Relaxed structures from a DFT study of an O vacancy near the interface of amorphous SiO2 on amorphous InGaZnO4

They can include metastable forms and reference structures, such as a clean host or a free molecule. Learned potentials proposed many of the starting structures, and made any amorphous part.

A periodic cell (Ga20In20O149Si35Zn20), relaxed in r2SCAN:
244
Lattice="11 0 0 0 11 0 0 0 26.3236" pbc="T T T"
O 4.758 10.317 0.034
Si 9.318 10.103 0.096
O 7.627 10 0.173
O 9.777 0.572 0.427
O 6.723 1.922 0.412
O 1.537 7.508 0.511
Zn 8.845 2.16 0.595
O 4.641 3.779 0.575
Zn 0.466 5.804 0.557
Ga 6.271 0.184 0.717
O 2.156 2.54 0.722
O 2.12 10.473 0.818
In 5.399 5.821 0.948
O 9.567 6.051 0.983
O 6.665 7.472 1.131
O 9.997 9.058 1.163
In 8.646 7.578 1.909
Ga 0.881 8.743 1.906
Zn 2.978 3.916 1.984
O 9.022 3.316 2.118
In 1.882 1.043 2.192
O 1.048 4.775 2.182
O 6.01 10.82 2.476
O 4.259 5.451 2.677
Zn 4.567 9.424 2.683
Ga 10.658 3.667 2.834
O 2.661 8.496 2.82
O 5.942 2.905 3.149
O 10.899 7.524 3.103
O 0.682 10.285 3.135
O 0.414 2.064 3.284
O 3.107 2.542 3.421
Zn 7.806 2.596 3.393
O 3.484 10.955 3.379
O 8.112 8.58 3.641
Ga 5.506 4.564 3.803
Zn 3.599 7.034 3.761
Zn 7.443 10.36 3.771
O 6.972 5.68 3.882
Zn 0.755 5.949 3.886
In 5.013 1.258 4.022
O 8.523 0.946 4.111
Ga 2.193 9.871 4.148
O 5.072 8.278 4.239
O 10.297 4.59 4.46
In 10.586 0.666 4.606
Zn 6.804 7.465 4.824
In 9.896 8.223 4.813
O 2.353 6.158 4.925
Ga 2.493 2.206 5.148
O 6.25 10.97 5.24
O 1.65 0.573 5.408
In 8.345 4.979 5.376
O 4.721 4.64 5.46
O 7.229 3.213 5.563
O 2.393 9.015 5.7
O 10.032 10.007 5.749
O 4.184 1.908 5.916
O 8.544 6.977 5.851
Zn 5.075 9.421 5.89
O 0.118 7.08 6.136
O 1.764 3.576 6.155
Ga 3.057 4.948 6.25
In 7.888 1.263 6.254
O 10.04 1.921 6.253
Zn 10.811 3.716 6.27
Ga 1.824 7.528 6.575
Ga 5.55 3.522 6.754
O 6.23 8.044 6.827
O 9.411 4.811 7.297
In 2.004 10.512 7.281
O 2.937 6.347 7.431
O 4.148 10.196 7.359
O 6.108 1.85 7.544
Ga 9.948 6.672 7.534
Ga 4.511 0.939 7.703
O 6.505 4.96 7.67
Zn 9.905 9.976 7.68
O 7.872 10.701 7.805
O 3.922 3.945 7.857
Zn 5.401 6.602 7.992
Ga 7.427 8.852 7.953
O 9.174 8.234 8.243
O 1.572 8.639 8.244
Zn 10.405 1.764 8.279
O 0.28 0.053 8.411
O 2.774 1.271 8.372
O 8.518 2.249 8.412
Ga 2.452 3.069 8.582
Ga 7.886 4.021 8.583
O 0.607 3.311 8.774
O 0.304 6.236 8.827
Ga 7.014 1.114 9.136
O 4.367 7.632 9.178
In 2.379 6.965 9.448
O 5.152 0.496 9.594
Ga 10.734 4.722 9.657
O 6.884 8.835 9.714
O 6.595 3.186 9.82
O 8.869 4.893 9.924
In 4.845 9.414 9.972
Zn 0.959 9.555 9.96
Zn 4.96 4.249 10.082
O 3.249 3.078 10.336
O 7.728 0.517 10.748
O 3.472 5.636 10.747
O 2.898 10.064 10.791
In 3.186 1.088 10.877
In 8.455 9.446 10.908
O 10.383 10.214 10.858
O 6.122 5.765 11.077
O 1.422 7.955 11.13
O 9.773 2.385 11.356
O 0.435 4.909 11.365
Ga 7.925 5.702 11.376
In 7.717 2.522 11.474
Zn 2.281 4.273 11.539
O 8.962 7.191 11.719
Ga 10.636 0.822 11.768
O 1.321 1.542 11.9
Ga 4.686 6.367 12.098
O 4.757 8.381 12.059
In 0.169 6.862 12.38
O 5.915 2.528 12.508
Zn 10.221 3.852 12.594
O 8.086 4.319 12.639
In 2.69 8.906 12.749
O 7.629 9.412 12.83
O 3.659 1.21 12.983
O 9.953 0.064 13.39
O 5.949 0.058 13.51
Si 5.157 1.484 13.535
O 2.547 4.201 13.469
O 2.102 6.899 13.524
Ga 5.778 9.154 13.483
Zn 7.94 0.173 13.627
Zn 8.546 7.857 13.592
O 10.3 5.511 13.727
O 10.416 8.397 13.679
O 1.387 10.171 13.765
In 1.921 2.08 13.903
Si 3.137 5.682 13.918
O 10.866 2.707 14.101
Si 10.852 9.888 14.133
O 8.243 1.994 14.266
In 6.771 3.6 14.315
O 6.634 7.699 14.369
O 4.122 9.214 14.507
O 5.261 2.279 14.912
Si 9.595 2.489 15.062
Si 9.785 5.439 15.235
O 6.319 5.235 15.345
O 8.629 6.586 15.432
O 3.459 5.701 15.51
O 9.086 3.986 15.551
Si 6.968 6.655 15.569
O 10.38 10.009 15.696
O 2.149 2.033 15.892
Si 4.115 9.706 16.067
O 0.032 5.653 16.201
O 9.915 1.532 16.311
O 5.469 10.579 16.261
O 2.806 10.545 16.473
O 7.975 10.81 16.544
Si 9.585 10.986 16.698
O 4.478 3.772 17.041
Si 3.612 5.118 17.017
O 6.606 7.273 17.008
Si 2.512 1.037 17.076
O 4.249 8.48 17.101
Si 6.559 0.204 17.259
O 6.373 1.808 17.421
O 2.116 4.892 17.628
Si 0.612 5.477 17.681
Si 5.002 2.545 17.927
Si 5.253 7.487 17.878
O 3.825 1.446 17.959
O 4.413 6.122 18.014
O 1.317 0.98 18.167
O 10.034 10.702 18.215
O 0.602 6.974 18.305
O 10.623 4.513 18.529
O 6.466 10.557 18.743
Si 0.012 0.702 19.046
O 10.122 2.031 19.312
O 5.78 8.081 19.3
O 5.364 3.098 19.415
O 2.62 8.091 19.628
Si 1.168 7.38 19.747
Si 10.37 3.541 19.795
Si 5.881 9.602 19.898
O 4.353 9.946 20.335
O 3.137 4.04 20.426
O 0.426 0.046 20.453
O 0.185 8.415 20.507
O 1.327 6.027 20.604
O 0.681 3.499 20.727
Si 4.715 3.85 20.67
O 9.12 4.078 20.698
O 5.306 5.347 20.886
Si 3.356 8.807 20.889
Si 1.793 4.577 21.113
Si 0.655 9.732 21.345
O 6.736 9.764 21.251
O 4.086 7.641 21.757
O 2.212 9.54 21.763
O 4.948 2.997 22.023
Si 5.056 6.395 22.091
Si 8.823 3.96 22.285
O 6.516 6.967 22.426
O 7.525 3.047 22.547
O 1.96 4.721 22.704
O 10.834 9.864 22.707
O 8.934 8.052 22.838
Si 6.756 10.362 22.776
O 6.072 0.828 22.864
Si 6.096 2.426 23.001
O 10.158 3.408 23.005
O 8.568 5.416 23.01
O 8.335 10.616 23.092
Si 7.892 6.891 23.225
O 4.414 5.564 23.357
Si 9.447 9.495 23.404
O 6.095 9.362 23.837
Si 2.953 5.074 23.912
O 5.757 2.875 24.524
Si 10.574 3.442 24.574
O 2.383 6.364 24.727
O 0.749 2.362 24.812
O 2.987 3.713 24.8
O 7.615 6.939 24.831
O 9.706 9.446 24.988
O 2.999 0.945 25.12
O 2.824 9.107 25.079
O 10.91 4.936 25.158
O 9.138 3.176 25.322
Si 2.254 2.389 25.431
In 8.708 5.268 25.647
In 6.199 8.461 25.641
Si 2.753 7.599 25.717
Si 3.156 10.499 25.892
Si 5.938 3.233 26.092
O 4.304 7.311 26.208
O 6.865 4.575 26.294

A periodic cell (Ga20In20O149Si35Zn20, charge +2), relaxed in r2SCAN:
244
Lattice="11 0 0 0 11 0 0 0 26.3236" pbc="T T T"
Si 9.305 10.118 0.104
O 7.61 10.002 0.187
O 4.684 10.306 0.196
O 6.713 1.938 0.442
O 9.753 0.579 0.487
Zn 0.459 5.813 0.549
O 1.551 7.499 0.531
Zn 8.828 2.178 0.637
O 4.622 3.785 0.595
Ga 6.273 0.197 0.718
O 2.108 2.543 0.722
O 2.009 10.435 0.811
In 5.419 5.829 0.918
O 9.561 6.035 1.022
O 6.685 7.481 1.17
O 10.009 9.063 1.155
Zn 3.019 3.928 1.928
In 8.678 7.598 1.943
Ga 0.907 8.808 1.864
In 1.856 1.057 2.175
O 9.1 3.256 2.213
O 1.097 4.8 2.198
O 6.072 10.894 2.496
Zn 4.578 9.493 2.554
O 4.332 5.492 2.692
O 2.663 8.537 2.818
Ga 10.723 3.694 2.887
O 10.943 7.566 3.116
O 6.058 2.978 3.2
O 0.708 10.341 3.159
O 3.492 0.011 3.282
O 0.554 2.148 3.448
O 3.211 2.612 3.387
Zn 7.897 2.578 3.515
Zn 3.676 7.096 3.684
O 8.208 8.636 3.709
Ga 5.589 4.637 3.804
Zn 0.849 6.002 3.84
Zn 7.419 10.382 3.837
In 5.026 1.32 3.926
O 7.061 5.752 3.939
O 5.126 8.364 4.136
Ga 2.251 9.914 4.133
O 8.595 0.899 4.256
O 10.365 4.659 4.503
In 10.671 0.664 4.671
Zn 6.828 7.542 4.774
O 2.436 6.262 4.936
In 10.006 8.249 4.856
Ga 2.514 2.306 5.072
O 6.171 0.047 5.244
O 1.801 0.632 5.397
In 8.435 5.083 5.411
O 4.829 4.76 5.5
O 7.351 3.271 5.615
O 2.67 9.099 5.704
Zn 5.035 9.478 5.819
O 10.655 9.908 5.838
O 4.256 2.061 5.861
O 8.633 7.087 5.97
O 1.848 3.668 6.145
Ga 3.137 5.005 6.225
O 0.25 7.076 6.223
In 7.945 1.294 6.343
O 10.16 1.937 6.313
Zn 10.881 3.74 6.269
Ga 1.982 7.586 6.479
Ga 5.691 3.586 6.709
O 6.184 8.037 6.742
In 1.982 10.573 7.236
O 9.476 4.855 7.349
O 3.181 6.45 7.405
O 8.142 10.496 7.42
Ga 4.491 1.113 7.516
O 4.27 10.286 7.46
O 6.149 1.904 7.589
Ga 10.057 6.695 7.602
O 6.561 4.968 7.741
Zn 10.016 9.923 7.684
Zn 5.295 6.622 7.776
Ga 7.53 8.773 7.776
O 4.011 3.969 7.948
O 1.696 8.673 8.232
O 2.797 1.331 8.266
Zn 10.435 1.748 8.308
O 8.533 2.258 8.401
O 9.232 8.187 8.39
O 0.346 0.05 8.5
Ga 8.043 4.084 8.6
Ga 2.512 3.087 8.658
O 0.672 3.287 8.803
O 0.403 6.208 8.931
Ga 6.876 1.503 9.347
O 4.448 7.748 9.26
In 2.337 7.007 9.408
O 6.814 9.027 9.491
In 4.793 9.754 9.508
O 5.1 0.793 9.698
Zn 5.033 4.26 9.803
Ga 10.918 4.655 9.769
O 6.753 3.301 9.96
O 9.074 4.8 10.029
Zn 1.05 9.657 9.971
O 3.269 3.144 10.425
O 3.65 5.771 10.587
O 6.353 5.928 10.599
O 7.789 0.646 10.72
In 8.383 9.569 10.704
O 2.961 10.113 10.734
O 10.366 10.148 10.827
Ga 5.004 7.05 10.902
In 3.333 1.16 11.016
O 1.475 7.963 11.217
Ga 8.009 5.69 11.302
O 9.927 2.412 11.403
O 0.796 4.896 11.442
Ga 10.634 0.735 11.727
Zn 2.735 4.519 11.742
O 9.022 7.154 11.716
In 7.871 2.525 11.774
O 1.373 1.289 11.971
O 4.911 8.502 12.024
O 5.796 2.306 12.328
In 0.088 6.83 12.273
Zn 10.81 3.664 12.627
O 7.637 9.378 12.646
O 7.67 4.476 12.662
In 2.829 8.925 12.689
O 3.723 0.975 13.131
O 3.848 4.564 13.334
O 10.054 10.896 13.383
O 2.871 6.963 13.47
Zn 8.546 7.905 13.531
Ga 5.828 9.246 13.497
Zn 8.06 0.046 13.636
Si 5.227 1.415 13.602
O 10.31 5.356 13.633
O 6.106 0.064 13.734
In 5.931 4.023 13.69
O 10.477 8.217 13.765
O 8.381 1.922 13.887
O 1.419 10.037 13.932
In 1.784 1.213 14.048
O 0.025 2.533 14.157
Si 10.846 9.723 14.218
Si 3.75 5.909 14.265
O 5.507 6.045 14.492
O 4.131 9.301 14.468
O 5.358 2.433 14.835
O 6.823 8.274 14.76
Si 9.579 2.374 14.905
O 8.209 6.232 15.024
Si 9.599 5.298 15.091
O 9.082 3.821 15.449
Si 6.706 6.811 15.403
O 10.26 9.857 15.729
O 3.241 5.678 15.75
O 2.266 1.801 15.883
Si 4.098 9.63 16.079
O 9.828 1.397 16.156
O 10.648 5.775 16.207
O 5.342 10.609 16.35
O 7.87 10.783 16.527
O 2.757 10.345 16.622
Si 9.478 10.912 16.691
O 4.346 8.271 16.904
O 6.393 6.685 16.962
Si 2.491 0.877 17.171
O 4.276 3.731 17.166
Si 3.347 5.043 17.238
Si 6.489 0.202 17.3
O 6.265 1.8 17.455
O 1.796 4.825 17.658
Si 0.311 5.508 17.661
Si 5.158 7.285 17.888
Si 4.899 2.498 18.016
O 3.757 1.355 18.071
O 1.219 0.911 18.155
O 4.138 6.077 18.22
O 9.926 10.691 18.211
O 0.431 6.992 18.294
O 10.334 4.56 18.526
O 6.476 10.527 18.768
Si 10.907 0.689 19.048
O 5.806 8.017 19.179
O 10.041 2.038 19.261
O 5.29 3.058 19.482
O 2.503 8.087 19.562
Si 1.049 7.385 19.723
Si 10.231 3.546 19.784
Si 5.848 9.525 19.861
O 4.3 9.858 20.204
O 3.069 4.066 20.438
O 0.314 0.057 20.464
O 0.092 8.43 20.497
O 1.239 6.045 20.59
O 0.585 3.537 20.659
Si 4.64 3.841 20.72
O 8.999 4.02 20.735
Si 3.276 8.775 20.817
O 5.285 5.319 20.904
Si 1.699 4.594 21.099
Si 0.588 9.735 21.336
O 6.628 9.662 21.262
O 4.029 7.614 21.674
O 2.162 9.544 21.699
O 4.849 2.991 22.077
Si 4.999 6.387 22.086
Si 8.741 3.925 22.325
O 6.445 6.967 22.471
O 7.442 3.024 22.612
O 1.866 4.718 22.698
O 10.795 9.848 22.717
O 5.998 0.794 22.811
Si 6.684 10.327 22.763
O 8.889 8.03 22.856
Si 6.011 2.386 23.02
O 10.093 3.385 23.026
O 8.502 5.392 23.039
O 8.269 10.583 23.047
Si 7.841 6.874 23.238
O 4.332 5.56 23.337
Si 9.397 9.488 23.395
Si 2.88 5.058 23.897
O 6.027 9.386 23.884
O 5.671 2.791 24.558
Si 10.537 3.425 24.587
O 2.346 6.344 24.747
O 0.708 2.334 24.815
O 2.936 3.696 24.791
O 7.592 6.935 24.854
O 9.658 9.481 24.984
O 2.828 9.092 25.094
O 2.971 0.922 25.164
O 10.889 4.921 25.169
Si 2.212 2.371 25.427
O 9.113 3.177 25.364
In 8.702 5.276 25.66
Si 2.751 7.578 25.719
In 6.219 8.448 25.656
Si 3.108 10.474 25.928
Si 5.907 3.22 26.095
O 4.311 7.3 26.201
O 6.836 4.567 26.256

A periodic cell (Ga20In20O149Si35Zn20), relaxed in r2SCAN:
244
Lattice="11 0 0 0 11 0 0 0 26.3236" pbc="T T T"
Si 9.32 10.085 0.109
O 4.752 10.299 0.073
O 7.628 9.975 0.18
O 9.765 0.559 0.435
O 6.727 1.902 0.413
O 1.558 7.484 0.521
Zn 8.847 2.158 0.634
O 4.643 3.761 0.576
Zn 0.461 5.791 0.59
Ga 6.287 0.166 0.726
O 2.165 2.515 0.731
O 2.098 10.436 0.813
In 5.417 5.807 0.929
O 9.556 6.036 0.999
O 6.661 7.474 1.163
O 10.011 9.049 1.18
In 8.653 7.579 1.924
Ga 0.932 8.741 1.902
Zn 3.012 3.897 1.973
In 1.903 1.019 2.2
O 9.061 3.251 2.199
O 1.08 4.754 2.204
O 6.073 10.805 2.491
O 4.32 5.43 2.681
Zn 4.631 9.4 2.688
O 2.72 8.477 2.832
Ga 10.703 3.639 2.88
O 10.969 7.499 3.096
O 0.746 10.268 3.144
O 6.021 2.884 3.155
O 0.472 2.045 3.341
O 3.525 10.95 3.318
O 3.162 2.558 3.432
Zn 7.88 2.527 3.51
Zn 3.681 7.017 3.742
O 8.189 8.582 3.686
Ga 5.582 4.549 3.787
O 7.046 5.666 3.916
Zn 0.821 5.934 3.911
Zn 7.426 10.324 3.865
In 5.051 1.24 3.982
O 8.585 0.848 4.242
O 5.154 8.247 4.239
Ga 2.263 9.862 4.155
O 10.378 4.564 4.512
In 10.666 0.632 4.669
In 9.988 8.211 4.809
O 2.439 6.173 4.944
Zn 6.859 7.445 4.86
Ga 2.578 2.245 5.161
O 6.173 10.929 5.265
O 1.788 0.589 5.386
In 8.415 4.981 5.408
O 7.329 3.172 5.541
O 4.798 4.641 5.456
O 2.68 9.03 5.711
O 10.645 9.86 5.787
O 4.296 1.956 5.896
O 8.616 6.999 5.872
Zn 5.047 9.363 5.93
O 0.215 7.029 6.128
O 10.142 1.891 6.315
O 1.891 3.592 6.261
Zn 10.896 3.688 6.336
Ga 3.176 5.004 6.282
In 7.956 1.272 6.365
Ga 1.919 7.554 6.527
Ga 5.668 3.529 6.711
O 6.243 7.996 6.901
In 2.012 10.524 7.244
O 9.486 4.804 7.302
O 8.221 10.514 7.427
O 3.004 6.384 7.468
Ga 10.027 6.653 7.531
O 4.268 10.22 7.522
Ga 4.531 1.046 7.635
O 6.182 1.874 7.601
O 6.67 4.925 7.585
Zn 10.078 9.841 7.662
O 4.042 3.926 7.913
Ga 7.541 8.868 7.875
O 2.765 1.312 8.176
Zn 5.754 6.604 8.235
O 1.614 8.651 8.194
Zn 10.391 1.683 8.342
O 9.225 8.147 8.31
O 0.354 0.025 8.47
O 8.522 2.244 8.458
Ga 2.417 3.071 8.463
Ga 8.004 4.055 8.605
O 0.58 3.282 8.734
O 0.376 6.192 8.819
O 4.373 7.708 9.347
Ga 6.855 1.528 9.44
In 2.292 6.985 9.415
O 5.046 0.801 9.645
O 6.826 9.173 9.568
In 4.749 9.715 9.619
Ga 10.811 4.685 9.683
O 6.657 3.366 9.914
Zn 4.86 4.083 9.862
O 8.985 4.91 9.94
Zn 0.975 9.695 10.008
O 6.421 6.246 10.242
O 3.122 3.098 10.27
O 3.643 5.629 10.67
O 2.902 10.145 10.717
O 10.31 10.337 10.811
O 7.706 0.738 10.871
In 8.352 9.666 10.888
In 3.195 1.169 11.002
Ga 4.92 6.952 11.002
O 1.433 8.018 11.126
Ga 7.952 5.849 11.212
O 0.61 4.981 11.324
O 9.745 2.564 11.466
Zn 2.465 4.355 11.597
O 9.008 7.278 11.68
Ga 10.531 0.913 11.787
O 1.26 1.548 11.933
In 7.694 2.721 11.919
O 4.79 8.457 12.062
O 5.633 2.369 12.191
In 0.154 6.883 12.351
O 7.383 4.721 12.549
Zn 10.728 3.789 12.645
In 2.725 8.886 12.754
O 7.584 9.44 12.811
O 3.601 1.042 13.081
O 9.929 0.015 13.367
O 2.302 6.758 13.359
Si 5.121 1.529 13.501
O 2.285 4.082 13.511
Ga 5.778 9.191 13.55
O 10.248 5.456 13.637
Zn 8.527 7.867 13.558
O 5.941 0.114 13.681
Zn 7.915 0.183 13.69
O 10.443 8.362 13.706
In 5.524 4.465 13.774
O 1.385 10.162 13.77
In 1.851 1.839 13.994
O 8.223 2.06 13.995
Si 3.064 5.46 14.018
Si 10.839 9.873 14.132
O 10.855 2.605 14.166
O 6.644 7.747 14.423
O 4.076 9.184 14.505
O 5.147 2.579 14.689
Si 9.448 2.514 14.977
Si 9.761 5.416 15.182
O 8.657 6.616 15.39
O 9.093 3.995 15.53
O 6.345 5.256 15.47
O 3.222 5.632 15.622
Si 6.997 6.672 15.615
O 10.353 10.024 15.688
O 2.116 1.929 15.967
O 0.035 5.641 16.144
Si 4.048 9.63 16.086
O 9.678 1.525 16.233
O 5.361 10.544 16.287
O 2.73 10.433 16.54
O 7.877 10.719 16.479
Si 9.479 10.98 16.654
O 4.332 3.693 17.081
Si 3.517 5.066 17.117
O 6.658 7.309 17.065
O 4.232 8.371 17.068
Si 6.493 0.151 17.244
Si 2.462 0.932 17.152
O 6.287 1.751 17.383
Si 0.526 5.476 17.664
O 2.033 4.887 17.769
Si 4.937 2.483 17.939
Si 5.263 7.431 17.882
O 3.779 1.354 18.02
O 4.428 6.057 18.029
O 1.255 0.889 18.227
O 9.911 10.726 18.182
O 0.511 6.974 18.293
O 10.507 4.532 18.503
O 6.449 10.512 18.734
Si 10.901 0.678 19.05
O 10.059 2.039 19.292
O 5.727 8.045 19.32
O 5.331 3.052 19.415
O 2.564 8.086 19.59
Si 1.117 7.364 19.724
Si 10.308 3.551 19.771
Si 5.848 9.573 19.895
O 4.318 9.931 20.313
O 3.114 4.001 20.449
O 0.254 0.013 20.472
O 0.134 8.382 20.506
O 1.318 6.02 20.588
O 0.637 3.506 20.68
Si 4.696 3.821 20.668
O 9.085 4.076 20.719
O 5.279 5.325 20.866
Si 3.308 8.795 20.85
Si 1.759 4.563 21.097
Si 0.591 9.704 21.337
O 6.696 9.742 21.255
O 4.037 7.625 21.724
O 2.164 9.55 21.709
O 4.951 2.98 22.027
Si 5.012 6.38 22.063
Si 8.808 3.938 22.304
O 6.472 6.942 22.427
O 7.528 3.002 22.569
O 1.908 4.698 22.697
O 10.819 9.8 22.732
Si 6.733 10.336 22.779
O 6.053 0.803 22.881
O 8.894 8.015 22.858
Si 6.088 2.401 23.009
O 10.15 3.402 23.025
O 8.525 5.385 23.046
O 8.315 10.579 23.093
Si 7.841 6.863 23.235
O 4.369 5.542 23.324
Si 9.422 9.457 23.418
O 6.073 9.341 23.846
Si 2.917 5.049 23.893
O 5.748 2.861 24.53
Si 10.571 3.426 24.595
O 2.369 6.342 24.724
O 0.74 2.338 24.832
O 2.969 3.691 24.793
O 7.569 6.913 24.844
O 9.687 9.415 25.003
O 2.997 0.919 25.134
O 2.839 9.082 25.081
O 10.912 4.92 25.182
Si 2.25 2.365 25.437
O 9.14 3.163 25.353
In 8.711 5.263 25.644
Si 2.759 7.57 25.71
In 6.194 8.451 25.653
Si 3.154 10.471 25.903
Si 5.942 3.211 26.096
O 4.313 7.279 26.192
O 6.876 4.549 26.306

A periodic cell (Ga20In20O149Si35Zn20, charge +2), relaxed in r2SCAN:
244
Lattice="11 0 0 0 11 0 0 0 26.3236" pbc="T T T"
Si 9.374 10.132 0.057
O 7.686 10.045 0.206
O 9.893 0.588 0.363
Zn 0.527 5.83 0.429
O 6.765 1.942 0.483
Zn 8.902 2.136 0.459
O 2.112 2.554 0.646
O 4.662 3.799 0.58
O 1.591 7.539 0.55
Ga 6.289 0.193 0.713
O 2.206 10.473 0.83
In 5.462 5.841 0.938
O 9.643 6.079 0.922
O 6.721 7.494 1.124
O 10.078 9.099 1.118
In 8.733 7.622 1.819
O 9.066 3.357 1.938
Zn 2.987 3.931 1.863
Ga 0.884 8.809 1.892
In 1.844 1.083 2.124
O 1.063 4.815 2.102
O 5.938 10.849 2.468
O 4.237 5.498 2.634
Ga 10.645 3.727 2.743
Zn 4.47 9.506 2.675
O 2.607 8.567 2.898
Zn 7.77 2.662 3.101
O 5.912 2.942 3.136
O 10.846 7.635 3.141
O 0.65 10.392 3.083
O 0.433 2.163 3.279
O 3.111 2.568 3.297
O 8.106 8.689 3.487
O 3.44 10.994 3.46
Zn 3.585 7.053 3.642
O 6.968 5.664 3.651
Zn 0.691 5.993 3.698
Zn 7.445 10.462 3.707
Ga 5.466 4.593 3.769
O 8.449 1.096 3.998
In 4.969 1.316 3.997
Ga 2.1 9.98 4.191
O 10.201 4.703 4.335
O 5.022 8.331 4.27
Zn 6.75 7.492 4.381
In 10.494 0.741 4.514
O 2.269 6.236 4.829
In 9.756 8.287 4.842
Ga 2.37 2.31 4.988
O 6.271 0.056 5.231
In 8.273 5.092 5.282
O 1.543 0.69 5.372
O 4.739 4.843 5.439
O 7.131 3.362 5.59
O 8.199 7.128 5.737
O 9.765 10.138 5.684
O 4.063 2.031 5.813
O 1.904 9.143 5.765
O 1.655 3.754 5.865
Zn 5.191 9.521 5.869
O 9.987 2.027 6.138
Zn 10.741 3.819 6.148
In 7.83 1.406 6.183
Ga 3.027 4.953 6.204
O 10.953 7.165 6.228
Ga 1.761 7.424 6.208
Ga 5.557 3.652 6.747
O 3.934 10.414 7.104
O 9.319 4.9 7.199
O 2.952 6.529 7.306
In 1.764 10.704 7.263
O 5.682 8.271 7.38
O 6.001 1.932 7.524
Ga 4.331 1.174 7.555
Ga 9.826 6.686 7.629
Zn 9.621 10.077 7.625
O 3.853 4.014 7.687
O 6.466 4.975 7.806
Zn 5.103 6.402 7.936
O 7.641 10.601 7.88
Zn 10.403 1.867 8.162
O 8.457 2.188 8.239
O 9.013 8.249 8.236
Ga 7.247 8.771 8.16
O 0.065 0.06 8.359
O 2.726 1.466 8.498
Ga 7.893 3.971 8.579
O 2.068 8.946 8.587
O 0.592 3.327 8.699
Ga 2.564 3.358 8.881
O 0.106 6.4 8.945
In 4.196 9.428 9.038
Ga 6.919 1.045 9.067
O 5.072 0.347 9.424
In 2.154 6.929 9.352
O 4.331 7.342 9.585
Ga 10.89 4.718 9.683
O 2.34 4.98 9.845
O 6.783 2.989 9.901
O 8.96 4.811 9.878
O 6.857 8.474 10.001
Zn 1.114 9.547 10.189
O 7.725 0.365 10.639
O 3.609 3.022 10.625
In 3.407 0.994 10.893
Zn 5.349 3.821 10.873
Ga 5.638 7.352 10.899
O 3.029 9.979 10.915
O 10.447 10.063 10.915
In 8.472 9.401 10.984
O 6.252 5.637 11.122
O 1.552 7.837 11.262
O 9.898 2.235 11.365
Ga 8.107 5.524 11.389
In 7.876 2.245 11.541
O 0.347 4.844 11.481
Zn 2.272 4.195 11.613
Ga 10.74 0.687 11.754
O 8.97 7.093 11.848
O 1.448 1.354 11.882
O 4.964 8.249 12.329
In 0.14 6.811 12.367
O 5.972 2.492 12.46
O 8.223 4.141 12.621
Zn 10.299 3.714 12.659
In 2.898 8.815 12.786
O 7.76 9.379 12.931
O 3.787 1.107 13.057
O 10.092 10.996 13.443
O 2.679 4.225 13.49
O 6.11 0.077 13.62
Si 5.266 1.475 13.592
O 2.216 6.886 13.669
Zn 8.64 7.836 13.742
O 10.543 8.325 13.749
Ga 5.906 9.175 13.654
O 10.416 5.452 13.797
Zn 8.077 0.057 13.91
O 1.506 10.139 13.86
In 1.887 1.422 13.959
O 0.021 2.614 14.15
Si 10.951 9.813 14.207
O 8.38 1.94 14.265
In 6.952 3.605 14.348
Si 2.71 5.552 14.329
O 4.178 9.236 14.564
O 6.853 8.015 14.815
O 5.432 2.339 14.921
O 6.339 5.423 14.893
Si 9.725 2.421 15.087
Si 9.887 5.372 15.292
O 8.718 6.492 15.518
O 9.167 3.915 15.565
Si 7.049 6.634 15.638
O 3.353 5.61 15.76
O 10.45 9.94 15.758
O 2.279 1.782 15.885
O 0.193 5.53 16.207
Si 4.211 9.612 16.156
O 10.025 1.47 16.338
O 5.497 10.585 16.311
O 8.034 10.813 16.48
O 2.88 10.343 16.687
Si 9.648 10.94 16.743
O 4.51 8.31 17.046
Si 2.577 0.882 17.172
O 4.536 3.727 17.158
O 6.661 6.777 17.187
Si 6.631 0.167 17.283
Si 3.584 5.003 17.279
O 6.425 1.762 17.496
O 2.087 4.724 17.828
Si 0.621 5.419 17.76
O 3.87 1.375 18.031
Si 5.051 2.468 18.035
Si 5.349 7.307 17.985
O 1.339 0.907 18.209
O 4.334 6.07 18.224
O 0.659 6.951 18.274
O 10.034 10.675 18.27
O 10.522 4.537 18.533
O 6.617 10.449 18.724
Si 0.021 0.688 19.095
O 10.145 2.032 19.298
O 5.901 7.998 19.34
O 5.39 3.012 19.521
O 2.664 8.129 19.559
Si 1.226 7.401 19.713
Si 10.333 3.545 19.803
Si 5.985 9.538 19.898
O 4.447 9.912 20.262
O 0.409 0.067 20.518
O 3.151 4.003 20.471
O 0.242 8.434 20.468
O 1.407 6.052 20.567
O 0.666 3.558 20.698
Si 4.721 3.804 20.75
O 9.06 4.053 20.675
Si 3.413 8.813 20.833
O 5.336 5.296 20.924
Si 1.804 4.596 21.116
O 6.809 9.736 21.256
Si 0.709 9.725 21.35
O 4.109 7.626 21.696
O 2.284 9.569 21.706
O 4.914 2.97 22.115
Si 5.07 6.389 22.087
Si 8.797 3.958 22.268
O 6.521 6.973 22.428
O 7.504 3.054 22.562
O 1.942 4.769 22.708
O 10.92 9.783 22.735
O 8.95 8.042 22.813
Si 6.836 10.359 22.768
O 6.119 0.804 22.856
O 10.165 3.408 22.925
Si 6.104 2.396 23.038
O 8.57 5.413 22.997
O 8.421 10.627 23.047
Si 7.903 6.891 23.215
O 4.407 5.595 23.363
Si 9.493 9.472 23.378
O 6.195 9.359 23.838
Si 2.955 5.083 23.913
Si 10.592 3.44 24.486
O 5.784 2.805 24.575
O 0.761 2.35 24.711
O 3.01 3.699 24.763
O 2.4 6.341 24.797
O 7.642 6.934 24.826
O 9.701 9.419 24.97
O 3.005 0.935 25.086
O 10.932 4.923 25.092
O 2.853 9.104 25.069
O 9.143 3.18 25.22
Si 2.25 2.378 25.36
In 8.739 5.257 25.62
In 6.252 8.474 25.637
Si 2.795 7.61 25.738
Si 3.197 10.502 25.863
Si 5.965 3.232 26.118
O 4.347 7.337 26.229
O 6.896 4.572 26.294
O 4.806 10.332 26.306
